Relaxed structures from a DFT study of the reaction NH3(g) + H* → NH2* + H2(g) (exchange with a surface group; the two bonds swap partners) at a surface C atom at a step's edge on H-covered 4H-SiC(0001) with bilayer steps

They can include metastable forms and reference structures, such as a clean host or a free molecule. Learned potentials proposed many of the starting structures, and made any amorphous part.

A slab (C80H65NSi80), relaxed in r2SCAN+rVV10 with the first 96 atoms held:
226
Lattice="12.2996 0 0 0 21.3035 0 0 0 20" pbc="T T F"
H 0 1.775 6
H 3.075 1.775 6
H 6.15 1.775 6
H 9.225 1.775 6
H 1.537 4.438 6
H 4.612 4.438 6
H 7.687 4.438 6
H 10.762 4.438 6
H 0 7.101 6
H 3.075 7.101 6
H 6.15 7.101 6
H 9.225 7.101 6
H 1.537 9.764 6
H 4.612 9.764 6
H 7.687 9.764 6
H 10.762 9.764 6
H 0 12.427 6
H 3.075 12.427 6
H 6.15 12.427 6
H 9.225 12.427 6
H 1.537 15.09 6
H 4.612 15.09 6
H 7.687 15.09 6
H 10.762 15.09 6
H 0 17.753 6
H 3.075 17.753 6
H 6.15 17.753 6
H 9.225 17.753 6
H 1.537 20.416 6
H 4.612 20.416 6
H 7.687 20.416 6
H 10.762 20.416 6
C 0 1.775 7.08
C 3.075 1.775 7.08
C 6.15 1.775 7.08
C 9.225 1.775 7.08
C 1.537 4.438 7.08
C 4.612 4.438 7.08
C 7.687 4.438 7.08
C 10.762 4.438 7.08
C 0 7.101 7.08
C 3.075 7.101 7.08
C 6.15 7.101 7.08
C 9.225 7.101 7.08
C 1.537 9.764 7.08
C 4.612 9.764 7.08
C 7.687 9.764 7.08
C 10.762 9.764 7.08
C 0 12.427 7.08
C 3.075 12.427 7.08
C 6.15 12.427 7.08
C 9.225 12.427 7.08
C 1.537 15.09 7.08
C 4.612 15.09 7.08
C 7.687 15.09 7.08
C 10.762 15.09 7.08
C 0 17.753 7.08
C 3.075 17.753 7.08
C 6.15 17.753 7.08
C 9.225 17.753 7.08
C 1.537 20.416 7.08
C 4.612 20.416 7.08
C 7.687 20.416 7.08
C 10.762 20.416 7.08
Si 0 0 7.707
Si 3.075 0 7.707
Si 6.15 0 7.707
Si 9.225 0 7.707
Si 1.537 2.663 7.707
Si 4.612 2.663 7.707
Si 7.687 2.663 7.707
Si 10.762 2.663 7.707
Si 0 5.326 7.707
Si 3.075 5.326 7.707
Si 6.15 5.326 7.707
Si 9.225 5.326 7.707
Si 1.537 7.989 7.707
Si 4.612 7.989 7.707
Si 7.687 7.989 7.707
Si 10.762 7.989 7.707
Si 0 10.652 7.707
Si 3.075 10.652 7.707
Si 6.15 10.652 7.707
Si 9.225 10.652 7.707
Si 1.537 13.315 7.707
Si 4.612 13.315 7.707
Si 7.687 13.315 7.707
Si 10.762 13.315 7.707
Si 0 15.978 7.707
Si 3.075 15.978 7.707
Si 6.15 15.978 7.707
Si 9.225 15.978 7.707
Si 1.537 18.641 7.707
Si 4.612 18.641 7.707
Si 7.687 18.641 7.707
Si 10.762 18.641 7.707
C 0 0.004 9.545
C 3.075 0.004 9.546
C 6.15 0.004 9.546
C 9.225 0.004 9.546
C 1.538 2.646 9.578
C 4.613 2.645 9.578
C 7.688 2.646 9.578
C 10.763 2.647 9.578
C 0.001 5.295 9.601
C 3.076 5.293 9.599
C 6.15 5.294 9.599
C 9.225 5.295 9.601
C 1.539 7.967 9.603
C 4.613 7.976 9.619
C 7.687 7.968 9.604
C 10.762 7.967 9.603
C 0 10.643 9.609
C 9.223 10.643 9.61
C 3.072 10.654 9.616
C 6.148 10.65 9.619
C 1.53 13.328 9.583
C 4.612 13.324 9.595
C 7.695 13.327 9.584
C 10.762 13.32 9.596
C 3.074 15.995 9.6
C 6.15 15.995 9.6
C 9.226 15.996 9.6
C 12.298 15.997 9.599
C 1.537 18.676 9.649
C 4.612 18.675 9.649
C 7.688 18.676 9.649
C 10.762 18.676 9.649
Si 0 1.753 10.172
Si 3.075 1.753 10.172
Si 6.15 1.753 10.172
Si 9.225 1.753 10.172
Si 1.538 4.397 10.229
Si 4.613 4.396 10.229
Si 7.688 4.396 10.229
Si 10.763 4.398 10.23
Si 0.001 7.065 10.234
Si 3.074 7.061 10.233
Si 6.151 7.061 10.234
Si 9.225 7.064 10.234
Si 1.539 9.745 10.248
Si 7.686 9.744 10.248
Si 10.763 9.743 10.245
Si 0.002 12.43 10.204
Si 3.061 12.444 10.211
Si 6.16 12.444 10.184
Si 9.225 12.429 10.204
Si 1.535 15.101 10.211
Si 4.612 15.103 10.214
Si 7.689 15.103 10.211
Si 10.763 15.101 10.214
Si -0.001 17.772 10.244
Si 3.075 17.771 10.245
Si 6.15 17.772 10.244
Si 9.225 17.772 10.244
Si 4.604 9.76 10.273
Si 1.537 20.494 10.256
Si 4.613 20.494 10.256
Si 7.688 20.494 10.256
Si 10.762 20.494 10.256
H 0.006 12.465 11.696
H 3.021 12.523 11.689
H 6.228 12.533 11.672
H 9.215 12.465 11.696
H 1.534 15.089 11.701
H 4.615 15.094 11.705
H 7.689 15.086 11.701
H 10.762 15.093 11.704
H -0.001 17.736 11.736
H 3.075 17.736 11.736
H 6.151 17.736 11.736
H 9.225 17.736 11.736
C 0 1.581 12.047
C 3.075 1.58 12.047
C 6.151 1.58 12.047
C 9.226 1.58 12.048
C 1.536 4.282 12.115
C 4.614 4.281 12.116
C 7.691 4.281 12.116
C 10.763 4.288 12.117
C 0.001 6.987 12.121
C 3.073 6.963 12.116
C 6.158 6.962 12.118
C 9.227 6.986 12.121
C 1.54 9.625 12.121
C 7.685 9.625 12.125
C 10.762 9.631 12.12
C 4.613 9.635 12.174
Si 1.537 0.513 12.346
Si 4.613 0.513 12.346
Si 7.689 0.513 12.346
Si 10.763 0.512 12.345
H 10.762 10.645 12.545
H 1.577 10.633 12.556
H 7.679 10.634 12.559
Si -0.001 3.355 12.718
Si 3.075 3.354 12.718
Si 6.152 3.354 12.718
Si 9.228 3.354 12.718
Si 1.533 6.07 12.733
Si 4.614 6.068 12.732
Si 7.695 6.068 12.734
Si 10.764 6.08 12.734
Si 3.063 8.729 12.737
Si 6.158 8.728 12.742
H 5.185 11.596 12.683
Si 0.002 8.766 12.751
Si 9.227 8.762 12.752
N 4.495 10.905 12.955
H 1.537 21.195 13.697
H 4.613 21.195 13.697
H 7.688 21.195 13.697
H 10.763 21.192 13.696
H 4.64 10.715 13.944
H 0 3.344 14.209
H 3.075 3.345 14.208
H 6.152 3.345 14.209
H 9.227 3.343 14.209
H 1.536 6.08 14.224
H 4.614 6.083 14.224
H 7.694 6.079 14.225
H 10.763 6.088 14.226
H 3.086 8.75 14.229
H 6.134 8.757 14.235
H 9.226 8.765 14.243
H 12.298 8.767 14.242
